Relaxed surfaces of Sn2ZrO6 (Cmmm)

Miller indices refer to the conventional cell with roughly a = 20.5 Å, b = 6.8 Å, c = 3.2 Å. A slab's termination, or an adsorbate's site, needn't be the most stable one. Unless it was free, the lattice is the bulk crystal's, which may come from another functional.

A (010) slab (48 O, 16 Sn and 8 Zr atoms), relaxed in r2SCAN:
72
Lattice="3.2133 0 0 0 20.4585 0 0 0 27.8292" pbc="T T F"
O 1.607 6.82 7.425
O 1.607 13.638 7.425
O 1.607 0 7.468
Sn 0 0 8.631
Zr 0 6.801 8.556
Zr 0 13.657 8.556
O 0 2.121 8.732
O 0 4.63 8.659
O 0 8.974 8.698
O 0 11.485 8.698
O 0 15.828 8.659
O 0 18.337 8.732
Sn 1.607 3.374 8.999
Sn 1.607 10.229 9.007
Sn 1.607 17.084 8.999
O 1.607 0 10.081
O 1.607 6.819 10.067
O 1.607 13.64 10.067
O 1.607 3.429 10.979
O 1.607 10.229 10.993
O 1.607 17.03 10.979
Sn 1.607 0 12.106
Sn 1.607 6.852 12.064
Sn 1.607 13.606 12.064
O 0 1.33 12.204
O 0 5.524 12.2
O 0 8.183 12.202
O 0 12.275 12.202
O 0 14.934 12.2
O 0 19.128 12.204
Sn 0 10.229 12.35
Zr 0 3.428 12.377
Zr 0 17.03 12.377
O 1.607 10.229 13.623
O 1.607 3.413 13.656
O 1.607 17.045 13.656
O 1.607 0 14.206
O 1.607 6.816 14.173
O 1.607 13.643 14.173
Sn 0 0 15.479
Zr 0 6.801 15.452
Zr 0 13.657 15.452
O 0 2.046 15.627
O 0 4.705 15.629
O 0 8.899 15.625
O 0 11.56 15.625
O 0 15.753 15.629
O 0 18.412 15.627
Sn 1.607 10.229 15.723
Sn 1.607 3.377 15.765
Sn 1.607 17.082 15.765
O 1.607 0 16.836
O 1.607 6.801 16.85
O 1.607 13.658 16.85
O 1.607 10.229 17.748
O 1.607 3.411 17.762
O 1.607 17.048 17.762
Sn 1.607 0 18.822
Sn 1.607 6.855 18.83
Sn 1.607 13.604 18.83
O 0 1.256 19.131
O 0 8.108 19.097
O 0 12.35 19.097
O 0 19.203 19.131
O 0 5.599 19.171
Sn 0 10.229 19.198
O 0 14.859 19.171
Zr 0 3.428 19.273
Zr 0 17.031 19.273
O 1.607 3.409 20.404
O 1.607 10.229 20.362
O 1.607 17.049 20.404

A (310) slab (36 O, 12 Sn and 6 Zr atoms), relaxed in r2SCAN with the first 24 atoms held:
54
Lattice="3.2133 0 0 0 14.4206 0 0 0 28.9146" pbc="T T F"
O 1.607 0.999 11.801
O 1.607 5.795 11.787
O 1.607 10.616 11.798
O 0 3.406 12.307
O 0 8.189 12.331
O 0 12.973 12.353
Sn 1.607 2.474 13.233
Sn 1.607 7.256 13.258
Sn 1.607 12.038 13.283
O 0 1.539 14.162
O 0 6.323 14.185
O 0 11.106 14.209
O 1.607 3.897 14.718
O 1.607 8.717 14.728
O 1.607 13.514 14.714
Zr 0 0.04 15.651
Zr 0 4.828 15.671
Sn 0 9.644 15.661
O 1.607 0.971 16.605
O 1.607 5.775 16.608
O 1.607 10.571 16.594
O 0 8.183 17.114
O 0 12.966 17.137
O 0 3.329 17.16
O 0 3.197 7.412
O 0 7.884 7.403
O 0 12.789 7.363
Sn 1.607 2.579 8.436
Sn 1.607 7.306 8.446
Sn 1.607 12.177 8.39
O 0 1.454 9.307
O 0 6.22 9.336
O 0 11.063 9.271
O 1.607 8.707 9.919
O 1.607 13.51 9.925
O 1.607 3.908 9.966
Zr 0 9.686 10.84
Zr 0 0.059 10.858
Sn 0 4.871 10.867
Sn 1.607 7.255 18.04
Sn 1.607 12.033 18.044
Sn 1.607 2.399 18.099
O 0 6.247 18.936
O 0 1.379 18.953
O 0 11.054 18.969
O 1.607 3.706 19.621
O 1.607 8.527 19.586
O 1.607 13.341 19.602
Sn 0 0.044 20.458
Zr 0 4.918 20.451
Zr 0 9.702 20.468
O 1.607 0.621 21.503
O 1.607 5.5 21.451
O 1.607 10.252 21.48

A (110) slab (24 O, 8 Sn and 4 Zr atoms), relaxed in r2SCAN with the first 16 atoms held:
36
Lattice="3.2133 0 0 0 10.7757 0 0 0 28.4657" pbc="T T F"
O 1.607 8.183 11.773
Sn 1.607 1.065 11.965
O 1.607 4.723 12.157
O 0 10.592 12.378
Zr 0 8.591 13.041
O 0 6.586 13.705
O 1.607 1.717 13.933
Sn 1.607 5.334 14.12
O 1.607 9.021 14.302
O 0 4.087 14.533
Sn 0 2.131 15.181
O 0 0.175 15.829
O 1.607 6.016 16.06
Sn 1.607 9.703 16.242
O 1.607 2.544 16.429
O 0 8.451 16.657
O 1.607 10.769 7.491
Sn 0 10.751 8.684
O 0 8.724 9.166
O 1.607 3.9 9.652
Sn 1.607 7.575 9.875
O 1.607 0.336 10.021
O 0 6.337 9.983
Zr 0 4.21 10.771
O 0 2.255 11.514
Zr 0 6.5 17.313
O 0 4.466 18.098
O 1.607 10.321 18.16
Sn 1.607 3.153 18.336
O 1.607 6.833 18.587
O 0 2.078 18.971
Zr 0 10.69 19.639
O 0 8.681 20.309
Sn 1.607 7.328 20.58
O 1.607 0.373 20.672
O 0 6.266 21.173
